Relaxed point defects in Ag2HgSiTe2Se2 (C2)

Each is one defect in a periodic cell, named by the atoms that it adds and removes. Nearby atoms may have rearranged, and its site needn't be the most stable one. Unless it was free, the lattice is the bulk crystal's, which may come from another functional.

As in place of one Te atom (Ag12AsHg6Se12Si6Te11, charge -1), loosely relaxed in r2SCAN+rVV10:
48
Lattice="-4.0978 9.0846 -5.4803 4.0978 9.0846 5.4803 5.1808 0 -10.8775" pbc="T T T"
Se 1.598 10.545 -14.44
Ag 2.415 12.053 -12.507
Ag 2.63 5.836 -12.448
Te 0.746 7.885 -11.845
Hg 5.15 15.657 -10.909
Hg 5.17 3.518 -10.85
Hg 5.172 9.569 -10.827
Te 2.909 10.958 -9.976
Te 2.956 4.879 -9.883
Ag 1.025 8.937 -9.293
Se -1.04 10.619 -9.05
Se 5.707 7.572 -8.934
Se 5.692 13.605 -8.942
Si 3.867 0.356 -8.152
Si 3.866 12.479 -8.165
Si 3.975 6.361 -8.036
Se 2.096 7.53 -7.383
Se 2.046 13.641 -7.427
Ag 0.044 11.892 -7.08
Ag 0.077 5.812 -6.996
Ag 6.75 8.865 -6.946
As 4.954 4.966 -6.45
Te -1.839 7.861 -6.444
Te 4.816 10.911 -6.383
Hg 2.804 3.947 -5.547
Hg 2.56 9.519 -5.467
Hg 2.58 15.618 -5.46
Te 0.384 4.791 -4.465
Te 0.331 10.924 -4.513
Te 6.997 7.846 -4.409
Ag 5.043 5.741 -4.022
Ag -1.534 8.857 -3.9
Ag 5.181 11.895 -3.822
Se 3.102 7.537 -3.485
Se 3.113 13.598 -3.503
Si 1.319 0.365 -2.73
Si 1.278 6.407 -2.711
Si 1.298 12.465 -2.717
Se -0.522 7.554 -1.911
Se -0.517 13.575 -1.907
Se 6.225 10.616 -1.832
Ag 4.215 8.889 -1.563
Te 2.246 10.88 -0.957
Te 2.246 4.854 -0.929
Te 4.437 7.872 0.994
Ag 2.533 5.838 1.628
Ag 2.521 11.873 1.596
Se 3.595 10.566 3.563

As in place of one Te atom (Ag12AsHg6Se12Si6Te11, charge +1), relaxed in r2SCAN+rVV10:
48
Lattice="-4.0978 9.0846 -5.4803 4.0978 9.0846 5.4803 5.1808 0 -10.8775" pbc="T T T"
Se 1.63 10.444 -14.371
Ag 2.543 6.282 -13.062
Ag 2.514 12.072 -12.507
Te 0.703 7.863 -11.736
Te 2.885 11.001 -9.978
Te 3.27 4.651 -9.557
Ag 0.92 9.12 -9.233
Se 5.766 7.687 -8.97
Se 5.709 13.503 -9.018
Si 3.871 0.25 -8.143
Si 3.947 6.688 -8.112
Si 3.888 12.462 -8.145
Se 2.029 7.649 -7.399
Se 2.074 13.452 -7.209
As 4.513 4.631 -7.142
Ag 0.067 5.804 -6.969
Ag 0.031 11.65 -7.041
Ag 6.719 8.87 -6.886
Te -1.717 7.976 -6.454
Te 4.848 10.914 -6.361
Hg 2.475 4.092 -5.692
Hg 2.474 9.776 -5.552
Hg 2.517 15.642 -5.386
Te 7.114 7.713 -4.452
Te 0.172 4.832 -4.38
Te 0.228 10.877 -4.404
Ag 5.137 11.885 -3.8
Se 2.957 1.659 -3.659
Se 3.007 7.472 -3.705
Ag -1.554 8.662 -3.731
Se 3.12 13.619 -3.495
Ag 5.172 6.257 -3.084
Si 1.322 0.389 -2.763
Si 1.295 6.359 -2.68
Si 1.297 12.488 -2.72
Se 6.19 10.487 -1.882
Se -0.492 13.629 -1.888
Se -0.425 7.492 -1.706
Ag 4.183 8.712 -1.72
Te 2.408 4.857 -0.957
Te 2.35 10.862 -1.048
Hg 0.259 3.353 -0.07
Hg 0.176 15.679 -0.051
Hg 0.057 9.837 0.078
Te 4.371 7.921 0.977
Ag 2.528 5.825 1.617
Ag 2.485 11.688 1.56
Se 3.583 10.535 3.586

As in place of one Te atom (Ag12AsHg6Se12Si6Te11, atomic moments summing to 0.7 μB), loosely relaxed in r2SCAN+rVV10:
48
Lattice="-4.0978 9.0846 -5.4803 4.0978 9.0846 5.4803 5.1808 0 -10.8775" pbc="T T T"
Se 1.57 10.623 -14.365
Ag 2.623 5.837 -12.432
Ag 2.424 12.078 -12.404
Te 0.749 7.886 -11.812
Te 2.967 4.819 -9.89
Te 2.935 10.91 -9.946
Ag 1.01 8.94 -9.244
Se -1.037 10.62 -9.058
Se 5.701 7.548 -8.924
Se 5.703 13.617 -8.944
Si 3.887 12.48 -8.173
Si 3.871 0.344 -8.117
Si 3.952 6.341 -8.079
Se 2.089 7.488 -7.374
Se 2.049 13.613 -7.434
Ag 0.039 11.872 -7.075
Ag 0.01 5.836 -6.991
Ag 6.74 8.879 -6.972
As 4.895 4.978 -6.389
Te -1.821 7.923 -6.404
Te 4.824 10.916 -6.388
Hg 2.761 3.841 -5.556
Hg 2.555 9.542 -5.518
Hg 2.576 15.605 -5.46
Te 0.386 4.775 -4.483
Te 0.334 10.905 -4.515
Te 7.041 7.858 -4.439
Ag 5.072 5.827 -3.956
Ag -1.605 8.93 -3.832
Ag 5.154 11.886 -3.823
Se 3.096 7.542 -3.522
Se 3.108 13.596 -3.505
Si 1.317 0.362 -2.743
Si 1.285 6.387 -2.731
Si 1.298 12.448 -2.73
Se -0.52 7.534 -1.935
Se -0.517 13.569 -1.913
Se 6.192 10.593 -1.839
Ag 4.182 8.87 -1.577
Te 2.252 10.879 -0.954
Te 2.272 4.865 -0.941
Hg 0.006 3.514 -0.052
Hg 0.013 15.629 -0.054
Hg 0.004 9.537 0.006
Te 4.434 7.861 0.993
Ag 2.521 5.842 1.633
Ag 2.513 11.883 1.599
Se 3.591 10.561 3.549
